Relaxed surfaces of LaPdBi2 (P4/nmm)

Miller indices refer to the conventional cell with roughly a = 4.7 Å, c = 10.3 Å. A slab's termination, or an adsorbate's site, needn't be the most stable one. Unless it was free, the lattice is the bulk crystal's, which may come from another functional.

A (001) slab (4 Bi, 2 La and 2 Pd atoms), relaxed in RPBE with the first 4 atoms held:
8
Lattice="4.7789 0 0 0 4.7789 0 0 0 22.9858" pbc="T T F"
Pd 3.584 1.195 10.154
Pd 1.195 3.584 10.154
Bi 1.195 1.195 11.73
La 3.584 3.584 12.488
La 1.195 1.195 8.154
Bi 3.584 3.584 8.371
Bi 3.584 1.195 15.222
Bi 1.195 3.584 15.222

A (001) slab (4 Bi, 2 La and 2 Pd atoms), relaxed in RPBE with the first 5 atoms held:
8
Lattice="4.7789 0 0 0 4.7789 0 0 0 22.9858" pbc="T T F"
La 1.195 1.195 6.904
Bi 3.584 3.584 7.121
Pd 3.584 1.195 8.904
Pd 1.195 3.584 8.904
Bi 1.195 1.195 10.48
La 3.584 3.584 11.119
Bi 3.584 1.195 13.883
Bi 1.195 3.584 13.883

A (001) slab with C added as an adsorbate (8 Bi, 1 C, 4 La and 4 Pd atoms), relaxed in RPBE with the first 8 atoms held:
17
Lattice="4.7789 4.7789 0 -4.7789 4.7789 0 0 0 22.9858" pbc="T T F"
Bi -1.195 1.195 6.513
Bi -3.584 3.584 6.513
Bi 1.195 3.584 6.513
Bi -1.195 5.974 6.513
La -1.195 3.584 9.247
La 3.584 3.584 9.247
Bi 1.195 1.195 10.005
Bi 1.195 5.974 10.005
Pd -3.584 3.584 11.499
Pd -1.195 1.195 11.694
Pd 1.195 3.584 11.722
Pd -1.195 5.974 11.694
Bi -1.169 3.584 13.351
Bi 3.558 3.584 13.351
La -3.584 5.95 13.726
La 1.195 5.997 13.726
C 1.195 3.584 14.079

A (001) slab (8 Bi, 4 La and 4 Pd atoms), relaxed in RPBE with the first 8 atoms held:
16
Lattice="4.7789 4.7789 0 -4.7789 4.7789 0 0 0 22.9858" pbc="T T F"
Bi -1.195 1.195 6.513
Bi -3.584 3.584 6.513
Bi 1.195 3.584 6.513
Bi -1.195 5.974 6.513
La -1.195 3.584 9.247
La 3.584 3.584 9.247
Bi 1.195 1.195 10.005
Bi 1.195 5.974 10.005
Pd -1.195 1.195 11.666
Pd -3.584 3.584 11.663
Pd 1.195 3.584 11.667
Pd -1.195 5.974 11.666
Bi -1.195 3.584 13.427
Bi 3.585 3.584 13.427
La 1.195 1.195 13.626
La 1.195 5.974 13.626

A (001) slab with CH3 added as an adsorbate (8 Bi, 1 C, 3 H, 4 La and 4 Pd atoms), relaxed in RPBE with the first 8 atoms held:
20
Lattice="4.7789 4.7789 0 -4.7789 4.7789 0 0 0 22.9858" pbc="T T F"
Bi -1.195 1.195 6.513
Bi -3.584 3.584 6.513
Bi 1.195 3.584 6.513
Bi -1.195 5.974 6.513
La -1.195 3.584 9.247
La 3.584 3.584 9.247
Bi 1.195 1.195 10.005
Bi 1.195 5.974 10.005
Pd -1.155 1.162 11.633
Pd 1.197 3.549 11.637
Pd -3.608 3.626 11.632
Pd -1.232 5.966 11.635
Bi -1.206 3.567 13.252
Bi -1.201 8.347 13.279
La -3.591 5.962 13.642
La 1.186 5.956 13.905
C 1.171 5.907 16.414
H 1.262 4.878 16.812
H 0.239 6.329 16.836
H 2.006 6.489 16.847

A (001) slab (8 Bi, 4 La and 4 Pd atoms), relaxed in RPBE with the first 8 atoms held:
16
Lattice="4.7789 4.7789 0 -4.7789 4.7789 0 0 0 22.9858" pbc="T T F"
Bi -1.195 1.195 6.513
Bi -3.584 3.584 6.513
Bi 1.195 3.584 6.513
Bi -1.195 5.974 6.513
La -1.195 3.584 9.247
La 3.584 3.584 9.247
Bi 1.195 1.195 10.005
Bi 1.195 5.974 10.005
Pd 1.479 3.583 11.657
Pd 3.586 5.69 11.657
Pd -1.196 6.258 11.657
Pd 0.911 8.364 11.657
Bi -1.195 3.584 13.135
La 1.195 1.194 13.58
La 1.195 5.973 13.58
Bi 3.584 3.584 13.742
